Relaxed surfaces of Cu6GeMoS8 (F-43m)

Miller indices refer to the conventional cell with roughly a = 10.6 Å. A slab's termination, or an adsorbate's site, needn't be the most stable one. Unless it was free, the lattice is the bulk crystal's, which may come from another functional.

A (100) slab (12 Cu, 2 Ge, 2 Mo and 16 S atoms), relaxed in r2SCAN:
32
Lattice="7.4259 0 0 0 7.4259 0 0 0 25.0818" pbc="T T F"
S 5.454 0.219 8.509
S 1.972 7.207 8.509
S 5.633 3.49 8.607
S 1.793 3.936 8.607
Cu 1.517 1.84 8.81
Cu 5.909 5.586 8.81
Cu 0 0 9.755
Ge 3.713 0 9.895
Mo 0 3.713 9.938
Cu 3.713 3.713 9.894
S 3.667 1.832 11.229
S 7.368 1.829 11.21
S 0.058 5.597 11.21
S 3.759 5.594 11.229
Cu 1.799 1.91 12.525
Cu 5.626 5.516 12.525
Cu 5.516 1.799 12.557
Cu 1.91 5.626 12.557
S 1.829 0.058 13.872
S 5.594 3.667 13.853
S 1.832 3.759 13.853
S 5.597 7.368 13.872
Mo 3.713 0 15.143
Ge 0 3.713 15.187
Cu 3.713 3.713 15.188
Cu 0 0 15.327
Cu 5.586 1.517 16.272
Cu 1.84 5.909 16.272
S 3.49 1.793 16.474
S 3.936 5.633 16.474
S 0.219 1.972 16.573
S 7.207 5.454 16.573

A (100) slab (12 Cu, 2 Ge, 2 Mo and 16 S atoms), relaxed in r2SCAN with the first 16 atoms held:
32
Lattice="7.4259 0 0 0 7.4259 0 0 0 26.3812" pbc="T T F"
S 1.875 0 11.242
S 5.551 0 11.242
S 1.836 3.713 11.243
S 5.59 3.713 11.243
Cu 0 0 12.549
Mo 3.713 0 12.541
Ge 0 3.713 12.541
Cu 3.713 3.713 12.533
S 3.713 1.838 13.84
S 0 1.877 13.839
S 0 5.548 13.839
S 3.713 5.588 13.84
Cu 1.851 1.851 15.166
Cu 5.575 1.851 15.166
Cu 1.851 5.575 15.166
Cu 5.575 5.575 15.166
Ge 3.713 0 6.842
Cu 3.713 3.713 7.986
S 3.713 1.661 8.384
S 3.713 5.765 8.384
Cu 2.421 1.862 10.219
Cu 5.005 1.862 10.219
Cu 2.421 5.563 10.219
Cu 5.005 5.563 10.219
S 1.999 0 16.422
S 5.427 0 16.422
S 1.952 3.713 16.417
S 5.474 3.713 16.417
Cu 0 0 17.372
Mo 0 3.713 17.561
S 0 1.913 18.762
S 0 5.513 18.762

A (100) slab (12 Cu, 2 Ge, 2 Mo and 16 S atoms), relaxed in r2SCAN with the first 16 atoms held:
32
Lattice="7.4259 0 0 0 7.4259 0 0 0 26.3812" pbc="T T F"
S 1.875 0 11.242
S 5.551 0 11.242
S 1.836 3.713 11.243
S 5.59 3.713 11.243
Cu 0 0 12.549
Mo 3.713 0 12.541
Ge 0 3.713 12.541
Cu 3.713 3.713 12.533
S 3.713 1.838 13.84
S 0 1.877 13.839
S 0 5.548 13.839
S 3.713 5.588 13.84
Cu 1.851 1.851 15.166
Cu 5.575 1.851 15.166
Cu 1.851 5.575 15.166
Cu 5.575 5.575 15.166
Ge 3.713 0 6.839
Cu 3.713 3.713 7.978
S 3.713 1.661 8.382
S 3.713 5.765 8.382
Cu 2.421 1.863 10.217
Cu 5.005 1.863 10.217
Cu 2.421 5.563 10.217
Cu 5.005 5.563 10.217
S 1.884 0 16.392
S 5.542 0 16.392
S 1.916 3.713 16.438
S 5.51 3.713 16.438
Cu 0 0 17.531
Mo 0 3.713 17.64
S 0 1.928 18.863
S 0 5.498 18.863

A (111) slab (12 Cu, 2 Ge, 2 Mo and 16 S atoms), relaxed in r2SCAN with the first 16 atoms held:
32
Lattice="7.4259 0 0 -3.7129 6.431 0 0 0 24.4584" pbc="T T F"
S 0 4.287 10.324
S 1.836 1.06 10.356
S 5.59 1.06 10.356
S 3.713 4.312 10.356
Ge 0 0 11.105
Cu 3.713 0.007 11.101
Cu 1.862 3.212 11.101
Cu 5.564 3.212 11.101
S 0 0 13.353
S 3.713 0.022 13.387
S 1.875 3.205 13.387
S 5.551 3.205 13.387
Cu 0 2.137 14.141
Mo 3.713 2.144 14.137
Cu -1.862 5.362 14.141
Cu 1.862 5.362 14.141
S 3.713 2.144 6.996
S 0 2.175 7.406
S -1.829 5.344 7.406
S 1.829 5.344 7.406
Cu 2.035 1.175 8.07
Cu 5.391 1.175 8.07
Cu 3.713 4.081 8.07
Mo 0 4.287 8.055
S 3.713 2.144 16.407
S 0 2.257 16.449
S -1.758 5.303 16.449
S 1.758 5.303 16.449
Cu 1.811 1.046 16.537
Cu 5.615 1.046 16.537
Cu 3.713 4.34 16.537
Ge 0 4.287 17.686

A (111) slab (12 Cu, 2 Ge, 2 Mo and 16 S atoms), relaxed in r2SCAN with the first 16 atoms held:
32
Lattice="7.4259 0 0 -3.7129 6.431 0 0 0 24.4584" pbc="T T F"
S 0 4.287 10.324
S 1.836 1.06 10.356
S 5.59 1.06 10.356
S 3.713 4.312 10.356
Ge 0 0 11.105
Cu 3.713 0.007 11.101
Cu 1.862 3.212 11.101
Cu 5.564 3.212 11.101
S 0 0 13.353
S 3.713 0.022 13.387
S 1.875 3.205 13.387
S 5.551 3.205 13.387
Cu 0 2.137 14.141
Mo 3.713 2.144 14.137
Cu -1.862 5.362 14.141
Cu 1.862 5.362 14.141
S 3.713 2.144 7.245
S 0 2.179 7.382
S -1.826 5.342 7.382
S 1.826 5.342 7.382
Cu 1.943 1.122 8.055
Cu 5.483 1.122 8.055
Cu 3.713 4.187 8.055
Mo 0 4.287 8.055
S 3.713 2.144 16.402
S 0 2.26 16.449
S -1.756 5.301 16.449
S 1.756 5.301 16.449
Cu 1.81 1.045 16.534
Cu 5.616 1.045 16.534
Cu 3.713 4.342 16.534
Ge 0 4.287 17.68

A (110) slab (18 Cu, 3 Ge, 3 Mo and 24 S atoms), relaxed in r2SCAN:
48
Lattice="7.4259 0 0 0 10.5018 0 0 0 25.7608" pbc="T T F"
S 0 1.265 7.095
S 3.713 1.391 7.407
Cu 1.797 0.432 7.943
Cu 5.629 0.432 7.943
Ge 3.713 7.528 8.803
Cu 0 2.425 8.999
S 1.913 9.09 9.137
S 5.512 9.09 9.137
Mo 3.713 2.651 9.237
S 1.857 3.861 9.178
S 5.569 3.861 9.178
Cu 0 8.247 9.822
S 0 1.338 11.049
S 3.713 1.261 11.039
Cu 1.936 5.214 11.004
Cu 5.489 5.214 11.004
S 3.713 6.609 10.979
Cu 1.808 10.431 10.976
Cu 5.618 10.431 10.976
S 0 6.463 11.111
Ge 0 2.638 12.88
Cu 3.713 2.599 12.88
S 1.847 3.918 12.88
S 5.578 3.918 12.88
Cu 3.713 7.825 12.88
Mo 0 7.871 12.88
S 1.851 9.154 12.88
S 5.575 9.154 12.88
S 0 6.463 14.65
S 0 1.338 14.711
S 3.713 1.261 14.722
Cu 1.936 5.214 14.757
Cu 5.489 5.214 14.757
S 3.713 6.609 14.782
Cu 1.808 10.431 14.785
Cu 5.618 10.431 14.785
Cu 0 8.247 15.939
Mo 3.713 2.651 16.524
S 1.857 3.861 16.582
S 5.569 3.861 16.582
S 1.913 9.09 16.624
S 5.512 9.09 16.624
Cu 0 2.425 16.762
Ge 3.713 7.528 16.958
Cu 1.797 0.432 17.818
Cu 5.629 0.432 17.818
S 3.713 1.391 18.354
S 0 1.265 18.666

A (331) slab (30 Cu, 5 Ge, 5 Mo and 40 S atoms), relaxed in r2SCAN with the first 32 atoms held:
80
Lattice="7.4259 0 0 3.7129 16.1844 0 0 0 28.1505" pbc="T T F"
S 3.713 4.276 12.148
S 7.426 4.269 12.109
S 5.548 12.337 12.136
S 9.303 12.337 12.136
Cu 1.851 2.983 12.439
Cu 5.575 2.983 12.439
Ge 3.713 11.074 12.434
Cu 7.426 11.081 12.432
S 1.875 7.227 13.34
S 5.551 7.227 13.34
S 3.713 15.341 13.316
S 7.426 15.352 13.354
Mo 3.713 5.963 13.638
Cu 7.426 5.955 13.64
Cu 5.575 14.054 13.633
Cu 9.277 14.054 13.633
S 1.877 2.115 14.545
S 5.548 2.115 14.545
S 3.713 10.231 14.518
S 7.426 10.239 14.557
Ge 3.713 0.852 14.843
Cu 7.426 0.86 14.841
Cu 5.564 8.945 14.848
Cu 9.288 8.945 14.848
S 3.713 5.12 15.725
S 5.588 13.19 15.749
S 9.264 13.19 15.749
S 7.426 5.13 15.763
Cu 1.851 3.832 16.042
Cu 5.575 3.832 16.042
Cu 3.713 11.917 16.049
Mo 7.426 11.925 16.047
S 3.713 8.548 7.16
S 7.426 8.717 7.395
Cu 1.901 7.879 8.117
Cu 5.525 7.879 8.117
S 5.597 11.519 8.659
S 9.255 11.519 8.659
Cu 3.713 10.103 8.756
Mo 7.426 10.324 8.946
S 7.426 14.62 9.414
S 1.78 6.311 9.655
S 5.646 6.311 9.655
Ge 7.426 4.657 9.773
S 3.713 14.501 9.799
Cu 5.738 13.371 10.09
Cu 9.114 13.371 10.09
Cu 3.713 5.699 10.481
S 1.838 1.221 10.95
S 5.588 1.221 10.95
S 7.426 9.312 10.992
S 3.713 9.395 10.958
Cu 7.426 16.001 11.145
Mo 7.426 0.014 11.218
Cu 1.903 8 11.179
Cu 5.523 8 11.179
Cu 3.713 7.111 16.623
S 3.713 0.027 16.933
S 3.713 16.156 16.946
S 5.668 8.035 16.963
S 9.183 8.035 16.963
Cu 5.611 14.862 17.319
Cu 9.241 14.862 17.319
Ge 7.426 6.545 17.647
Cu 5.506 10.017 17.863
Cu 9.346 10.017 17.863
S 1.857 2.933 18.132
S 5.569 2.933 18.132
S 7.426 11.082 18.164
S 3.713 11.216 18.257
Mo 7.426 1.748 18.363
Cu 3.713 1.582 18.653
Cu 7.426 13.094 19.038
S 5.502 14.046 19.45
S 9.35 14.046 19.45
Ge 3.713 12.625 20.189
Cu 5.613 16.127 20.164
Cu 9.239 16.127 20.164
S 7.426 0.998 20.464
S 3.713 0.911 20.782

A (331) slab (30 Cu, 5 Ge, 5 Mo and 40 S atoms), relaxed in r2SCAN with the first 32 atoms held:
80
Lattice="7.4259 0 0 3.7129 16.1844 0 0 0 28.1505" pbc="T T F"
S 3.713 4.276 12.148
S 7.426 4.269 12.109
S 5.548 12.337 12.136
S 9.303 12.337 12.136
Cu 1.851 2.983 12.439
Cu 5.575 2.983 12.439
Ge 3.713 11.074 12.434
Cu 7.426 11.081 12.432
S 1.875 7.227 13.34
S 5.551 7.227 13.34
S 3.713 15.341 13.316
S 7.426 15.352 13.354
Mo 3.713 5.963 13.638
Cu 7.426 5.955 13.64
Cu 5.575 14.054 13.633
Cu 9.277 14.054 13.633
S 1.877 2.115 14.545
S 5.548 2.115 14.545
S 3.713 10.231 14.518
S 7.426 10.239 14.557
Ge 3.713 0.852 14.843
Cu 7.426 0.86 14.841
Cu 5.564 8.945 14.848
Cu 9.288 8.945 14.848
S 3.713 5.12 15.725
S 5.588 13.19 15.749
S 9.264 13.19 15.749
S 7.426 5.13 15.763
Cu 1.851 3.832 16.042
Cu 5.575 3.832 16.042
Cu 3.713 11.917 16.049
Mo 7.426 11.925 16.047
S 3.713 8.476 7.131
S 7.426 8.688 7.382
Cu 1.901 7.851 8.113
Cu 5.525 7.851 8.113
S 5.569 11.459 8.624
S 9.283 11.459 8.624
Cu 3.713 10.025 8.731
Mo 7.426 10.297 8.919
S 1.775 6.298 9.67
S 5.651 6.298 9.67
S 7.426 14.495 9.705
Ge 7.426 4.669 9.778
S 3.713 14.506 9.797
Cu 5.643 13.27 10.031
Cu 9.209 13.27 10.031
Cu 3.713 5.673 10.461
S 1.827 1.246 10.943
S 5.598 1.246 10.943
S 7.426 9.315 10.977
S 3.713 9.389 10.958
Mo 7.426 0.018 11.215
Cu 1.899 8.003 11.182
Cu 5.527 8.003 11.182
Cu 7.426 16.119 11.18
Cu 3.713 7.105 16.653
S 3.713 0.027 16.934
S 3.713 16.157 16.943
S 5.67 8.034 16.961
S 9.182 8.034 16.961
Cu 5.609 14.868 17.321
Cu 9.243 14.868 17.321
Ge 7.426 6.559 17.63
Cu 5.506 10.018 17.865
Cu 9.346 10.018 17.865
S 1.861 2.937 18.134
S 5.565 2.937 18.134
S 7.426 11.085 18.158
S 3.713 11.218 18.252
Mo 7.426 1.755 18.358
Cu 3.713 1.588 18.658
Cu 7.426 13.096 19.044
S 5.499 14.047 19.45
S 9.352 14.047 19.45
Ge 3.713 12.631 20.181
Cu 5.624 16.13 20.165
Cu 9.228 16.13 20.165
S 7.426 0.995 20.449
S 3.713 0.936 20.793
